Relaxed structures from a DFT study of the reaction Si-O + NH3 → Si-NH2 + H-O of one molecule with one Si-O bond in amorphous SiO2 of ordinary density, built by bond switching

They can include metastable forms, forms that only their symmetry keeps from distorting, and reference structures, such as a clean host or a free molecule. Many lattices were held, and may come from another functional. Learned potentials proposed many of the starting structures, and made any amorphous part.

A cell of the film with the gas or its products, at a minimum along the reaction's path (3 H, 1 N, 72 O and 36 Si atoms), relaxed in r2SCAN+rVV10:
112
Lattice="11.4902 0.0023 0.0494 0.0017 11.7105 0.0344 0.0495 0.0341 11.5699" pbc="T T T"
O 5.056 4.14 0.124
O 2.5 5.798 0.219
O 0.743 7.71 0.187
Si 1.336 2.103 0.3
Si 4.422 2.645 0.285
Si 5.987 8.054 0.47
O 2.842 2.651 0.571
O 1.279 0.554 0.777
O 5.325 6.633 0.883
O 0.3 3.052 1.115
Si 8.145 4.236 1.081
O 7.949 2.631 1.166
Si 1.492 6.637 1.181
Si 6.864 1.441 1.314
Si 5.419 5.126 1.383
O 5.314 1.96 1.484
O 9.625 4.599 1.568
O 6.364 8.883 1.788
O 0.52 5.572 1.909
O 6.923 4.862 1.953
Si 11.113 4.232 2.057
O 9.015 9.294 2.119
Si 1.12 11.543 2.241
O 2.3 7.503 2.299
O 2.024 10.198 2.415
O 11.046 11.096 2.43
O 4.338 4.753 2.512
O 7.218 0.58 2.645
O 0.016 8.535 2.748
Si 7.592 8.873 2.809
Si 10.377 9.683 2.896
Si 1.598 8.757 3.054
O 1.58 0.936 3.29
O 10.948 3.758 3.603
O 7.716 7.439 3.557
O 7.185 9.955 3.916
O 3.327 2.813 4.032
Si 4.176 4.19 4.008
Si 7.187 11.54 4.131
O 8.379 3.67 4.397
Si 2.395 1.591 4.516
O 10.025 9.795 4.459
O 5.657 3.941 4.617
O 1.832 8.785 4.649
O 3.348 5.341 4.768
O 5.81 0.112 4.906
Si 9.94 3.598 4.864
O 8.512 0.138 5
O 9.804 6.889 5.012
Si 8.176 7.047 5.055
O 3.27 0.459 5.248
Si 7.102 4.143 5.3
O 4.106 9.676 5.483
O 1.298 2.111 5.583
O 10.146 2.214 5.628
O 7.384 5.723 5.582
O 0.923 6.133 5.572
Si 9.769 10.927 5.564
Si 4.507 11.246 5.713
O 11.171 11.685 5.865
O 10.313 4.647 6.04
Si 2.474 5.88 6.002
Si 10.85 6.164 6.03
Si 2.774 8.857 5.966
O 7.761 8.217 6.084
Si 11.429 1.512 6.273
O 3.086 7.328 6.436
O 7.099 3.222 6.64
O 9.461 10.122 6.925
O 2.607 4.747 7.152
O 2.033 9.611 7.207
Si 8.224 9.167 7.303
O 4.718 11.326 7.317
O 10.709 6.879 7.475
O 7.064 10.205 7.675
O 11.512 1.701 7.879
O 4.833 3.442 7.868
Si 6.357 2.9 8.04
O 2.549 2.263 8.238
Si 3.273 3.704 8.203
Si 5.605 10.392 8.295
H 6.423 6.628 8.402
O 8.627 8.188 8.514
O 5.034 8.886 8.516
O 6.481 1.381 8.613
O 8.885 5.528 8.73
Si 9.645 6.945 8.695
Si 1.271 1.459 8.841
Si 1.697 9.974 8.761
O 1.506 11.567 8.922
O 7.145 3.616 9.235
N 6.46 6.254 9.347
O 0.462 9.083 9.349
O 1.329 6.509 9.534
O 3.086 4.442 9.64
Si 7.638 5.071 9.652
H 5.512 6.109 9.677
O 3.826 6.972 9.744
Si 4.153 8.556 9.84
O 2.881 9.525 9.763
O 5.581 11.05 9.769
Si 5.994 0.85 10.091
O 10.369 7.163 10.112
Si 2.693 5.907 10.176
Si 0.389 7.683 10.186
O 0.978 2.093 10.302
H 7.244 7.532 10.342
O 4.742 1.812 10.507
O 8.057 4.929 11.189
O 7.398 8.003 11.193
O 4.852 8.846 11.249
O 6.959 0.75 11.408

A cell of the film after the reaction (3 H, 1 N, 72 O and 36 Si atoms), relaxed in r2SCAN+rVV10:
112
Lattice="11.4902 0.0023 0.0494 0.0017 11.7105 0.0344 0.0495 0.0341 11.5699" pbc="T T T"
O 5.045 4.097 0.141
O 2.548 5.823 0.211
O 0.739 7.685 0.204
Si 1.313 2.081 0.298
Si 4.41 2.605 0.273
Si 6.139 7.894 0.375
O 2.826 2.617 0.553
O 1.262 0.524 0.754
O 5.368 6.589 0.914
O 0.292 3.02 1.143
Si 8.145 4.189 1.111
O 7.967 2.583 1.187
Si 1.517 6.619 1.186
Si 6.861 1.41 1.287
Si 5.419 5.075 1.397
O 5.306 1.909 1.464
O 9.624 4.579 1.596
O 6.447 8.848 1.647
O 0.546 5.54 1.897
O 6.912 4.789 1.988
Si 11.117 4.216 2.077
O 9.036 9.226 2.073
Si 1.102 11.524 2.223
O 2.311 7.492 2.312
O 2.016 10.189 2.417
O 11.031 11.058 2.398
O 4.318 4.742 2.521
O 7.217 0.531 2.6
O 0.027 8.506 2.768
Si 7.589 8.842 2.761
Si 10.38 9.645 2.88
Si 1.609 8.746 3.069
O 1.527 0.94 3.263
O 7.702 7.418 3.523
O 10.951 3.777 3.635
O 7.159 9.93 3.848
O 3.315 2.783 4.015
Si 4.143 4.174 4.013
Si 7.171 11.513 4.089
O 8.367 3.683 4.405
O 9.986 9.776 4.428
Si 2.366 1.57 4.487
O 5.624 3.942 4.633
O 1.848 8.797 4.662
O 3.268 5.299 4.763
O 5.794 0.101 4.854
Si 9.924 3.612 4.886
O 8.491 0.117 4.961
O 9.779 6.881 5.006
Si 8.152 7.048 5.031
O 3.235 0.405 5.169
Si 7.08 4.158 5.296
O 4.142 9.656 5.473
Si 9.755 10.92 5.528
O 1.292 2.088 5.579
O 10.131 2.219 5.636
O 7.349 5.74 5.561
O 0.874 6.175 5.63
Si 4.493 11.242 5.666
O 11.157 11.68 5.81
Si 2.43 5.877 6.006
O 7.751 8.24 6.036
Si 2.809 8.847 5.972
O 10.281 4.655 6.076
Si 10.796 6.182 6.071
Si 11.414 1.497 6.259
O 3.094 7.308 6.416
O 7.099 3.258 6.648
O 9.458 10.126 6.898
O 2.543 4.751 7.163
Si 8.186 9.206 7.247
O 2.113 9.61 7.234
O 4.685 11.383 7.272
O 10.597 6.915 7.502
O 7.034 10.278 7.54
O 4.773 3.413 7.782
O 11.488 1.659 7.868
Si 6.317 2.958 8.029
Si 3.237 3.702 8.188
Si 5.592 10.426 8.21
O 2.504 2.27 8.251
O 5.042 8.902 8.389
O 8.521 8.272 8.513
O 6.513 1.449 8.612
Si 9.545 7.035 8.736
Si 1.239 1.448 8.847
O 8.781 5.636 8.843
Si 1.801 9.986 8.793
O 1.503 11.562 8.936
H 5.407 5.921 9.134
H 6.509 7.158 9.064
O 6.962 3.77 9.235
O 0.616 9.034 9.374
N 6.257 6.295 9.535
O 3.124 4.457 9.626
O 1.195 6.366 9.598
O 3.639 7.058 9.62
Si 7.514 5.179 9.744
Si 4.215 8.553 9.749
O 5.623 11.059 9.693
O 3.036 9.654 9.787
Si 6.004 0.859 10.054
O 10.308 7.337 10.125
Si 2.654 5.904 10.158
Si 0.385 7.655 10.201
O 0.931 2.087 10.304
O 4.73 1.783 10.487
O 5.123 8.724 11.049
O 8.051 4.851 11.219
O 7.645 7.665 11.26
O 6.967 0.743 11.371
H 8.41 8.154 11.59

A cell of the film with the gas or its products, at a minimum along the reaction's path (3 H, 1 N, 72 O and 36 Si atoms), relaxed in r2SCAN+rVV10:
112
Lattice="11.4902 0.0023 0.0494 0.0017 11.7105 0.0344 0.0495 0.0341 11.5699" pbc="T T T"
O 4.877 4.188 0.162
O 2.468 5.861 0.181
O 0.674 7.722 0.229
Si 5.956 7.659 0.223
Si 1.171 2.096 0.282
Si 4.265 2.683 0.313
O 2.672 2.676 0.531
O 1.181 0.543 0.765
O 0.133 3.046 1.092
Si 8.047 4.223 1.073
O 4.974 6.699 1.072
Si 1.457 6.644 1.19
O 6.975 8.395 1.193
Si 6.73 1.526 1.41
O 9.53 4.719 1.446
Si 5.246 5.157 1.423
O 5.164 2.018 1.523
O 7.844 2.689 1.5
O 6.837 5.055 1.777
O 0.486 5.547 1.882
Si 10.982 4.269 2.011
O 9.154 9.367 2.016
O 2.302 7.496 2.296
Si 1.137 11.567 2.26
O 2.057 10.225 2.429
Si 7.744 8.751 2.543
O 7.062 0.556 2.631
O 4.277 4.676 2.592
O 11.086 11.124 2.575
O 0.069 8.538 2.739
Si 10.438 9.675 2.922
Si 1.639 8.767 3.061
O 1.616 1.023 3.226
O 6.955 9.833 3.441
O 10.714 3.773 3.532
O 7.934 7.463 3.488
Si 7.056 11.345 3.987
Si 4.063 4.254 4.121
O 3.276 2.851 4.192
O 8.129 3.626 4.406
Si 2.332 1.608 4.542
O 9.993 9.644 4.465
O 3.15 5.431 4.728
O 1.848 8.795 4.658
Si 9.712 3.574 4.796
O 5.51 4.1 4.806
O 5.729 11.642 4.854
O 8.391 11.597 4.89
Si 8.275 7.137 5.041
O 9.853 6.866 5.14
O 3.172 0.419 5.215
Si 7.004 4.314 5.374
O 10.013 2.174 5.529
O 7.337 5.884 5.494
Si 9.712 10.835 5.496
O 1.178 2.091 5.569
O 4.065 9.664 5.607
O 0.768 6.144 5.739
Si 4.427 11.248 5.709
O 11.093 11.659 5.701
O 9.977 4.62 5.97
Si 2.335 5.923 6.024
O 7.796 8.34 6.031
Si 2.715 8.859 6.026
Si 11.289 1.464 6.185
Si 10.719 6.036 6.33
O 2.99 7.334 6.507
O 7.059 3.581 6.826
O 9.458 10.191 6.947
O 2.517 4.75 7.118
Si 8.151 9.304 7.271
O 1.966 9.627 7.255
O 4.663 11.524 7.291
O 6.999 10.407 7.442
O 10.34 7.11 7.536
H 0.304 3.996 7.557
O 4.609 3.271 7.744
O 11.346 1.599 7.813
N 11.306 4.824 7.943
O 2.293 2.342 8.248
Si 6.166 3.389 8.153
Si 3.13 3.71 8.183
Si 5.616 10.597 8.212
H 10.445 4.496 8.386
O 5.048 9.091 8.448
H 0.394 5.291 8.593
O 8.392 8.491 8.649
Si 1.086 1.446 8.832
Si 9.379 7.219 8.815
Si 1.693 10.005 8.814
O 8.515 5.863 8.937
O 6.684 2.076 8.969
O 1.466 11.592 8.955
O 6.222 4.706 9.09
O 0.449 9.164 9.439
O 3.001 4.509 9.595
O 1.299 6.616 9.551
O 5.783 11.359 9.615
O 3.857 7.026 9.668
Si 4.216 8.607 9.744
O 2.918 9.561 9.786
Si 7.338 5.453 9.966
Si 6.035 1.135 10.13
Si 2.705 5.995 10.145
O 10.264 7.325 10.166
Si 0.319 7.757 10.234
O 0.751 2.07 10.293
O 4.628 1.857 10.541
O 6.78 6.782 10.692
O 7.941 4.412 11.04
O 5.104 8.818 11.072
O 6.928 0.954 11.473

A cell of the film with the gas or its products, at a minimum along the reaction's path (3 H, 1 N, 72 O and 36 Si atoms), relaxed in r2SCAN+rVV10:
112
Lattice="11.4902 0.0023 0.0494 0.0017 11.7105 0.0344 0.0495 0.0341 11.5699" pbc="T T T"
O 2.479 5.841 0.144
O 4.862 4.205 0.182
O 0.638 7.664 0.194
Si 5.924 7.657 0.212
Si 1.177 2.065 0.298
Si 4.24 2.705 0.324
O 2.652 2.695 0.572
O 1.216 0.514 0.777
O 0.107 2.996 1.098
Si 8.058 4.242 1.054
Si 1.459 6.612 1.148
O 4.983 6.712 1.122
O 6.963 8.448 1.121
Si 6.716 1.55 1.381
Si 5.248 5.164 1.446
O 5.153 2.036 1.522
O 7.841 2.702 1.453
O 9.541 4.698 1.481
O 6.844 5.054 1.775
O 0.513 5.505 1.864
Si 10.999 4.24 2.022
O 9.181 9.273 1.999
O 2.308 7.461 2.256
Si 1.156 11.525 2.262
O 2.073 10.183 2.421
Si 7.72 8.758 2.485
O 11.101 11.072 2.542
O 7.058 0.6 2.615
O 4.284 4.68 2.622
O 0.087 8.491 2.765
Si 10.452 9.628 2.906
Si 1.665 8.722 3.047
O 1.63 0.973 3.241
O 7.765 7.462 3.448
O 6.983 9.874 3.377
O 10.78 3.788 3.57
Si 7.067 11.371 3.954
Si 4.112 4.193 4.138
O 3.339 2.78 4.187
O 9.982 9.642 4.441
Si 2.365 1.557 4.547
O 8.26 3.758 4.517
O 1.903 8.746 4.639
O 5.592 4.038 4.758
O 3.209 5.334 4.823
O 5.744 11.613 4.841
Si 9.837 3.623 4.883
O 8.404 11.628 4.853
O 9.748 6.883 4.96
Si 8.148 7.183 4.99
O 3.188 0.358 5.226
Si 7.03 4.34 5.416
O 7.279 5.932 5.542
Si 9.722 10.86 5.451
O 1.223 2.068 5.572
O 10.051 2.217 5.618
O 0.798 6.248 5.603
O 4.099 9.614 5.623
O 11.106 11.682 5.62
Si 4.456 11.201 5.71
Si 2.319 5.892 6.038
O 7.802 8.41 5.986
Si 2.74 8.815 6.026
O 10.273 4.649 6.06
Si 10.726 6.197 6.051
Si 11.336 1.45 6.201
O 3.004 7.289 6.524
O 7.047 3.623 6.87
O 9.487 10.227 6.908
O 2.298 4.721 7.151
O 1.951 9.586 7.228
Si 8.22 9.3 7.278
O 4.724 11.485 7.281
O 10.453 6.906 7.47
O 4.544 3.361 7.638
O 7.067 10.373 7.579
O 11.379 1.497 7.823
Si 6.084 3.391 8.146
Si 3.05 3.689 8.15
Si 5.632 10.558 8.247
O 2.326 2.26 8.251
H 10.285 3.846 8.365
O 5.046 9.054 8.442
O 8.579 8.397 8.546
Si 9.446 7.027 8.734
Si 1.114 1.376 8.846
O 8.341 5.865 8.803
Si 1.659 9.929 8.797
O 6.562 2.03 8.906
H 0.222 4.328 8.947
O 1.486 11.519 8.977
N 10.703 4.429 9.089
O 6.137 4.637 9.169
O 0.399 9.097 9.398
O 1.33 6.597 9.496
O 2.98 4.452 9.583
O 3.893 6.947 9.627
Si 4.197 8.537 9.715
O 5.701 11.331 9.653
O 2.873 9.447 9.757
Si 7.286 5.452 9.94
H 10.448 4.003 9.98
Si 5.961 1.123 10.119
Si 2.701 5.955 10.101
O 10.265 7.195 10.113
Si 0.304 7.671 10.185
O 0.786 2.005 10.306
O 4.575 1.87 10.552
O 6.729 6.771 10.684
O 7.989 4.475 11.023
O 5.04 8.787 11.064
O 6.892 0.976 11.443

A cell of the film with the gas or its products, at a minimum along the reaction's path (3 H, 1 N, 72 O and 36 Si atoms), relaxed in r2SCAN+rVV10:
112
Lattice="11.4902 0.0023 0.0494 0.0017 11.7105 0.0344 0.0495 0.0341 11.5699" pbc="T T T"
Si 1.208 1.991 0.202
O 4.848 4.211 0.234
O 2.445 5.729 0.265
Si 4.248 2.701 0.358
O 0.681 7.613 0.362
Si 5.927 7.665 0.353
O 2.66 2.618 0.581
O 1.175 0.47 0.775
O 0.097 3.021 0.773
Si 8.009 4.271 1.042
O 4.91 6.717 1.175
O 9.52 4.766 1.338
Si 1.44 6.494 1.285
Si 6.718 1.57 1.445
O 6.959 8.332 1.362
O 7.813 2.755 1.543
Si 5.219 5.176 1.495
O 5.149 2.034 1.562
Si 10.924 4.105 1.801
O 6.83 5.114 1.786
O 0.46 5.366 1.989
O 9.176 9.278 2.127
Si 1.181 11.469 2.26
O 2.258 7.33 2.421
O 2.059 10.09 2.398
O 11.132 11.039 2.617
O 7.04 0.595 2.666
O 4.281 4.682 2.683
Si 7.75 8.729 2.688
O 0.069 8.454 2.936
Si 10.457 9.621 3.027
O 10.514 3.234 3.118
Si 1.666 8.669 3.129
O 1.74 0.905 3.21
O 6.972 9.873 3.519
O 7.933 7.498 3.716
Si 7.032 11.397 4.029
O 3.446 2.712 4.2
Si 4.095 4.19 4.197
H 11.359 5.293 4.273
Si 2.411 1.533 4.533
O 8.305 3.962 4.532
Si 9.88 3.6 4.556
O 9.96 9.681 4.557
O 1.996 8.757 4.697
O 5.584 4.121 4.831
O 3.044 5.239 4.831
O 5.72 11.685 4.922
O 8.373 11.702 4.907
O 10.94 4.791 4.99
O 3.146 0.338 5.315
Si 8.18 7.199 5.294
O 11.026 0.123 5.527
O 1.228 2.13 5.46
Si 7.037 4.408 5.478
O 9.713 6.789 5.491
Si 9.686 10.942 5.509
O 10.091 2.484 5.692
O 7.184 5.992 5.731
O 4.178 9.631 5.688
Si 4.448 11.227 5.798
O 0.859 6.456 6.024
Si 11.348 1.572 6.148
Si 2.375 5.914 6.147
Si 2.858 8.762 6.071
O 7.793 8.461 6.231
O 3.263 7.244 6.474
Si 10.8 6.155 6.567
O 7.111 3.568 6.863
O 9.48 10.376 6.998
H 10.496 3.81 7.157
O 2.447 4.755 7.251
O 2.043 9.419 7.318
Si 8.215 9.467 7.423
O 4.654 11.493 7.384
N 10.547 4.756 7.488
O 7.035 10.532 7.606
O 4.633 3.346 7.732
O 11.44 1.57 7.761
O 10.529 7.277 7.782
O 2.416 2.252 8.209
Si 6.18 3.43 8.178
Si 3.137 3.689 8.229
Si 5.616 10.602 8.333
H 10.191 4.823 8.429
O 5.127 9.066 8.576
Si 1.192 1.353 8.743
O 8.538 8.701 8.803
Si 1.741 9.899 8.844
O 1.509 11.487 8.824
O 6.669 2.112 9.006
O 8.467 6.085 8.996
Si 9.448 7.369 8.964
O 6.241 4.78 9.065
O 0.523 9.1 9.564
O 3.04 4.441 9.672
O 1.273 6.527 9.656
O 5.735 11.39 9.724
O 3.828 7.006 9.799
Si 4.242 8.579 9.849
O 2.974 9.568 9.846
Si 7.313 5.546 9.98
Si 6.026 1.179 10.175
O 0.873 1.908 10.215
Si 2.684 5.921 10.221
O 10.252 7.367 10.367
Si 0.342 7.686 10.351
O 4.625 1.909 10.574
O 6.719 6.807 10.79
O 7.889 4.443 11.013
O 5.094 8.833 11.197
O 6.939 1.015 11.507

A cell of the film after the reaction (3 H, 1 N, 72 O and 36 Si atoms), relaxed in r2SCAN+rVV10:
112
Lattice="11.4902 0.0023 0.0494 0.0017 11.7105 0.0344 0.0495 0.0341 11.5699" pbc="T T T"
Si 1.208 1.992 0.202
O 4.848 4.212 0.234
O 2.445 5.731 0.265
Si 4.249 2.701 0.358
O 0.682 7.615 0.362
Si 5.926 7.665 0.353
O 2.66 2.618 0.58
O 1.175 0.47 0.774
O 0.098 3.022 0.773
Si 8.009 4.27 1.044
O 4.911 6.716 1.177
O 9.52 4.765 1.343
Si 1.44 6.496 1.286
Si 6.718 1.569 1.445
O 6.96 8.332 1.36
O 7.814 2.754 1.543
Si 5.218 5.175 1.496
O 5.15 2.035 1.562
Si 10.926 4.105 1.803
O 6.829 5.112 1.788
O 0.46 5.367 1.989
O 9.176 9.277 2.125
Si 1.181 11.47 2.26
O 2.258 7.332 2.421
O 2.06 10.092 2.401
O 11.132 11.039 2.617
O 7.039 0.595 2.666
O 4.279 4.682 2.683
Si 7.751 8.729 2.687
O 0.069 8.455 2.936
Si 10.457 9.62 3.026
O 10.521 3.235 3.121
Si 1.666 8.669 3.13
O 1.739 0.908 3.209
O 6.973 9.873 3.518
O 7.932 7.497 3.714
Si 7.033 11.396 4.029
O 3.443 2.715 4.201
Si 4.096 4.191 4.197
H 11.363 5.29 4.274
Si 2.411 1.533 4.532
O 8.307 3.959 4.53
Si 9.883 3.599 4.559
O 9.958 9.679 4.556
O 1.995 8.755 4.698
O 5.585 4.122 4.83
O 3.045 5.241 4.833
O 5.72 11.683 4.922
O 8.373 11.701 4.907
O 10.942 4.791 4.992
O 3.147 0.338 5.312
Si 8.182 7.199 5.292
O 11.028 0.118 5.53
O 1.228 2.128 5.462
Si 7.04 4.407 5.477
O 9.717 6.794 5.486
Si 9.686 10.939 5.509
O 10.092 2.48 5.69
O 7.189 5.99 5.73
O 4.177 9.63 5.687
Si 4.448 11.226 5.797
O 0.859 6.457 6.028
Si 11.348 1.568 6.148
Si 2.375 5.914 6.149
Si 2.857 8.762 6.072
O 7.791 8.459 6.231
O 3.262 7.244 6.477
Si 10.798 6.16 6.567
O 7.11 3.565 6.861
O 9.478 10.373 6.998
H 10.545 3.811 7.166
O 2.445 4.754 7.251
O 2.042 9.42 7.319
Si 8.212 9.465 7.422
O 4.651 11.492 7.384
N 10.532 4.763 7.484
O 7.032 10.532 7.602
O 4.633 3.347 7.733
O 11.44 1.573 7.761
O 10.522 7.282 7.78
O 2.418 2.251 8.211
Si 6.181 3.428 8.177
Si 3.137 3.689 8.229
Si 5.615 10.602 8.332
H 10.158 4.822 8.419
O 5.127 9.065 8.576
Si 1.192 1.354 8.743
O 8.531 8.701 8.804
Si 1.741 9.9 8.845
O 1.509 11.488 8.823
O 6.669 2.11 9.005
O 8.468 6.085 8.999
Si 9.445 7.372 8.965
O 6.244 4.778 9.065
O 0.523 9.101 9.565
O 3.039 4.442 9.672
O 1.272 6.529 9.656
O 5.735 11.39 9.723
O 3.827 7.007 9.798
Si 4.242 8.579 9.849
O 2.975 9.569 9.845
Si 7.313 5.546 9.981
Si 6.026 1.179 10.174
O 0.872 1.908 10.216
Si 2.683 5.922 10.221
O 10.251 7.371 10.367
Si 0.341 7.688 10.352
O 4.625 1.909 10.573
O 6.717 6.806 10.79
O 7.89 4.444 11.015
O 5.094 8.833 11.198
O 6.939 1.014 11.507
